Relaxed structures: P-3m1 SnS2(0001) on Pbam Ca2SnO4(010)

3 cells of SnS2(0001) on 2 of Ca2SnO4(010), with [01-10] along [001]; the film is strained by +4.6% and +3.0% in the plane and −3.4% along its normal. The learned potential PET-MAD placed the film on the substrate, for up to three pairs of terminations. DFT then relaxed up to 6 Å on each side of the interface, with the rest of the substrate held and the rest of the film rigid, and the same atoms of each slab alone.

The interface (16 Ca, 32 O, 24 S and 20 Sn atoms), relaxed in r2SCAN+rVV10:
92
Lattice="-6.5358 0 0 -3.2679 -5.7479 0 0 0 53.76" pbc="T T F"
O -6.536 -4.664 6.522
O -3.268 -4.664 6.522
Sn -4.903 -0.036 7.133
Sn -1.635 -0.036 7.133
O -6.536 -1.327 7.501
O -3.268 -1.327 7.501
Ca -6.536 -3.281 8.704
Ca -3.268 -3.281 8.704
O -8.171 -4.953 8.958
O -4.904 -4.953 8.958
O -4.904 -2.093 9.97
O -1.636 -2.093 9.97
Ca -6.537 -0.406 10.155
Ca -3.269 -0.406 10.155
O -6.536 -4.179 11.402
O -3.268 -4.179 11.402
Sn -4.902 -2.874 11.844
Sn -1.634 -2.874 11.844
O -6.536 -1.569 12.319
O -3.268 -1.569 12.319
Ca -6.536 -5.345 13.602
Ca -3.268 -5.345 13.602
O -8.17 -3.66 13.714
O -4.902 -3.66 13.714
O -4.902 -0.786 14.813
O -1.634 -0.786 14.813
Ca -6.536 -2.471 14.925
Ca -3.268 -2.471 14.925
O -6.536 -4.443 16.208
O -3.268 -4.443 16.208
Sn -4.902 0 16.684
Sn -1.634 0 16.684
O -6.536 -1.305 17.159
O -3.268 -1.305 17.159
Ca -6.536 -3.277 18.442
Ca -3.268 -3.277 18.442
O -8.17 -4.962 18.554
O -4.902 -4.962 18.554
O -4.902 -2.09 19.64
O -1.634 -2.09 19.64
Ca -6.536 -0.402 19.757
Ca -3.268 -0.402 19.757
O -6.536 -4.168 21.05
O -3.268 -4.168 21.051
Sn -4.902 -2.863 21.51
Sn -1.634 -2.863 21.511
O -6.536 -1.559 21.964
O -3.268 -1.559 21.964
Ca -6.536 -5.297 23.272
Ca -3.268 -5.298 23.275
O -8.169 -3.595 23.417
O -4.903 -3.594 23.417
Ca -6.534 -2.218 24.408
Ca -3.268 -2.213 24.406
O -4.903 -0.708 24.396
O -1.634 -0.71 24.395
S -6.602 -5.173 27.108
S -3.321 -3.288 27.158
S -6.597 -1.412 27.188
Sn -4.47 -5.203 28.557
Sn -7.664 -3.309 28.623
Sn -4.429 -1.367 28.575
S -8.82 -5.209 29.974
S -5.481 -3.299 30.02
S -2.27 -1.369 29.984
S -6.617 -5.211 32.929
S -3.349 -3.295 32.929
S -6.617 -1.379 32.929
Sn -4.442 -5.212 34.343
Sn -7.71 -3.296 34.343
Sn -4.442 -1.38 34.343
S -8.803 -5.211 35.757
S -5.535 -3.295 35.757
S -2.267 -1.379 35.757
S -6.617 -5.211 38.659
S -3.349 -3.295 38.659
S -6.617 -1.379 38.659
Sn -4.442 -5.212 40.073
Sn -7.71 -3.296 40.073
Sn -4.442 -1.38 40.073
S -8.803 -5.211 41.486
S -5.535 -3.295 41.486
S -2.267 -1.379 41.486
S -6.622 -5.208 44.398
S -3.354 -3.292 44.398
S -6.622 -1.376 44.398
Sn -4.446 -5.208 45.814
Sn -7.714 -3.292 45.814
Sn -4.446 -1.376 45.814
S -8.808 -5.207 47.227
S -5.54 -3.291 47.227
S -2.272 -1.375 47.227

The strained slab of P-3m1 SnS2(0001) alone (24 S and 12 Sn atoms), relaxed in r2SCAN+rVV10:
36
Lattice="-6.5358 0 0 -3.2679 -5.7479 0 0 0 33.6" pbc="T T F"
S -6.612 -5.214 6.781
S -3.345 -3.297 6.78
S -6.611 -1.382 6.783
Sn -4.436 -5.215 8.195
Sn -7.703 -3.298 8.195
Sn -4.436 -1.382 8.196
S -8.796 -5.215 9.611
S -5.528 -3.299 9.612
S -2.261 -1.382 9.611
S -6.614 -5.217 12.522
S -3.346 -3.301 12.522
S -6.614 -1.385 12.522
Sn -4.44 -5.217 13.937
Sn -7.708 -3.301 13.937
Sn -4.44 -1.385 13.937
S -8.8 -5.216 15.35
S -5.532 -3.3 15.35
S -2.264 -1.384 15.35
S -6.614 -5.217 18.252
S -3.346 -3.301 18.252
S -6.614 -1.385 18.252
Sn -4.44 -5.217 19.666
Sn -7.708 -3.301 19.666
Sn -4.44 -1.385 19.666
S -8.8 -5.216 21.079
S -5.532 -3.3 21.079
S -2.264 -1.384 21.079
S -6.619 -5.213 23.991
S -3.351 -3.297 23.991
S -6.619 -1.381 23.991
Sn -4.443 -5.213 25.407
Sn -7.711 -3.297 25.407
Sn -4.443 -1.381 25.407
S -8.805 -5.213 26.82
S -5.537 -3.297 26.82
S -2.269 -1.381 26.82

The interface (16 Ca, 32 O, 24 S and 20 Sn atoms), relaxed in r2SCAN+rVV10:
92
Lattice="-6.5358 0 0 -3.2679 -5.7479 0 0 0 53.76" pbc="T T F"
O -4.905 -1.869 6.518
O -1.637 -1.869 6.518
Ca -6.538 -0.511 6.755
Ca -3.27 -0.511 6.755
O -6.536 -4.233 7.824
O -3.268 -4.233 7.824
Sn -8.17 -2.897 8.254
Sn -4.902 -2.897 8.254
O -6.537 -1.609 8.834
O -3.268 -1.609 8.834
Ca -6.535 -5.338 10.075
Ca -3.267 -5.338 10.075
O -8.17 -3.673 10.135
O -4.902 -3.673 10.135
Ca -6.536 -2.471 11.349
Ca -3.268 -2.471 11.349
O -4.903 -0.788 11.252
O -1.635 -0.788 11.252
O -6.536 -4.443 12.632
O -3.268 -4.443 12.632
Sn -4.902 0 13.107
Sn -1.634 0 13.107
O -6.536 -1.305 13.583
O -3.268 -1.305 13.583
Ca -6.536 -3.277 14.866
Ca -3.268 -3.277 14.866
O -8.17 -4.962 14.978
O -4.902 -4.962 14.978
O -4.902 -2.088 16.077
O -1.634 -2.088 16.077
Ca -6.536 -0.403 16.189
Ca -3.268 -0.403 16.189
O -6.536 -4.179 17.472
O -3.268 -4.179 17.472
Sn -4.902 -2.874 17.948
Sn -1.634 -2.874 17.948
O -6.536 -1.569 18.423
O -3.268 -1.569 18.423
Ca -6.537 -5.342 19.729
Ca -3.269 -5.342 19.728
O -8.171 -3.66 19.809
O -4.902 -3.66 19.809
O -4.902 -0.793 20.939
O -1.636 -0.793 20.939
Ca -6.537 -2.463 20.984
Ca -3.269 -2.464 20.985
O -6.537 -4.477 22.245
O -3.27 -4.475 22.254
Sn -4.902 -0.02 22.822
Sn -1.637 -0.02 22.822
O -6.538 -1.345 23.242
O -3.269 -1.349 23.252
Ca -6.537 -3.352 24.332
Ca -3.268 -3.365 24.334
O -8.164 -4.747 24.562
O -4.91 -4.744 24.562
S -3.31 -0.333 27.131
S -3.301 -4.091 27.202
S -6.564 -2.233 27.158
Sn -7.661 -4.145 28.576
Sn -4.368 -2.202 28.629
Sn -1.173 -0.308 28.553
S -5.504 -4.143 29.995
S -2.182 -2.213 30.023
S -5.529 -0.302 29.978
S -3.321 -4.138 32.932
S -6.589 -2.222 32.932
S -3.321 -0.306 32.932
Sn -7.682 -4.138 34.346
Sn -4.415 -2.223 34.346
Sn -1.147 -0.307 34.346
S -5.507 -4.138 35.759
S -2.239 -2.222 35.759
S -5.507 -0.306 35.759
S -3.321 -4.138 38.661
S -6.589 -2.222 38.661
S -3.321 -0.306 38.661
Sn -7.682 -4.138 40.075
Sn -4.415 -2.223 40.075
Sn -1.147 -0.307 40.075
S -5.507 -4.138 41.488
S -2.239 -2.222 41.488
S -5.507 -0.306 41.488
S -3.326 -4.135 44.401
S -6.594 -2.219 44.401
S -3.326 -0.303 44.401
Sn -7.686 -4.135 45.816
Sn -4.418 -2.219 45.816
Sn -1.15 -0.303 45.816
S -5.512 -4.134 47.229
S -2.244 -2.218 47.229
S -5.512 -0.302 47.229

The interface (16 Ca, 32 O, 24 S and 20 Sn atoms), relaxed in r2SCAN+rVV10:
92
Lattice="-6.5358 0 0 -3.2679 -5.7479 0 0 0 53.76" pbc="T T F"
O -8.17 -5.042 6.815
O -4.902 -5.042 6.815
Ca -6.535 -3.573 6.817
Ca -3.267 -3.573 6.817
O -4.902 -2.159 7.794
O -1.634 -2.159 7.794
Ca -6.535 -0.454 7.943
Ca -3.267 -0.454 7.943
O -6.537 -4.192 9.263
O -3.269 -4.192 9.263
Sn -8.17 -2.888 9.699
Sn -4.902 -2.888 9.699
O -6.536 -1.583 10.173
O -3.268 -1.583 10.173
Ca -6.536 -5.345 11.456
Ca -3.268 -5.345 11.456
O -8.17 -3.66 11.568
O -4.902 -3.66 11.568
O -4.902 -0.786 12.667
O -1.634 -0.786 12.667
Ca -6.536 -2.471 12.778
Ca -3.268 -2.471 12.778
O -6.536 -4.443 14.062
O -3.268 -4.443 14.062
Sn -4.902 0 14.537
Sn -1.634 0 14.537
O -6.536 -1.305 15.012
O -3.268 -1.305 15.012
Ca -6.536 -3.277 16.296
Ca -3.268 -3.277 16.296
O -8.17 -4.962 16.408
O -4.902 -4.962 16.408
O -4.902 -2.088 17.507
O -1.634 -2.088 17.507
Ca -6.536 -0.403 17.619
Ca -3.268 -0.403 17.619
O -6.536 -4.179 18.902
O -3.268 -4.179 18.902
Sn -4.902 -2.874 19.378
Sn -1.634 -2.874 19.378
O -6.537 -1.57 19.82
O -3.267 -1.57 19.82
Ca -6.532 -5.347 21.077
Ca -3.27 -5.348 21.077
O -8.169 -3.655 21.255
O -4.901 -3.654 21.251
O -4.9 -0.778 22.255
O -1.633 -0.799 22.276
Ca -6.528 -2.473 22.514
Ca -3.273 -2.474 22.514
O -6.519 -4.441 23.728
O -3.28 -4.442 23.729
Sn -8.167 -5.7 24.087
Sn -4.9 -5.732 24.111
O -6.509 -1.143 24.632
O -3.293 -1.141 24.635
S -8.168 -4.211 26.877
S -4.931 -2.295 26.911
S -1.644 -0.257 26.964
Sn -2.798 -2.275 28.296
Sn -5.992 -0.334 28.323
Sn -6.008 -4.145 28.376
S -7.167 -2.242 29.715
S -3.845 -0.346 29.746
S -3.805 -4.169 29.771
S -8.211 -4.168 32.664
S -4.943 -2.252 32.664
S -1.675 -0.336 32.664
Sn -6.037 -4.168 34.079
Sn -2.769 -2.252 34.079
Sn -6.037 -0.336 34.079
S -3.861 -4.167 35.492
S -7.129 -2.251 35.492
S -3.861 -0.335 35.492
S -8.211 -4.168 38.394
S -4.943 -2.252 38.394
S -1.675 -0.336 38.394
Sn -6.037 -4.168 39.808
Sn -2.769 -2.252 39.808
Sn -6.037 -0.336 39.808
S -3.861 -4.167 41.221
S -7.129 -2.251 41.221
S -3.861 -0.335 41.221
S -8.216 -4.164 44.134
S -4.948 -2.248 44.134
S -1.68 -0.332 44.134
Sn -6.041 -4.164 45.549
Sn -2.773 -2.248 45.549
Sn -6.041 -0.332 45.549
S -3.866 -4.163 46.962
S -7.134 -2.248 46.962
S -3.866 -0.332 46.962
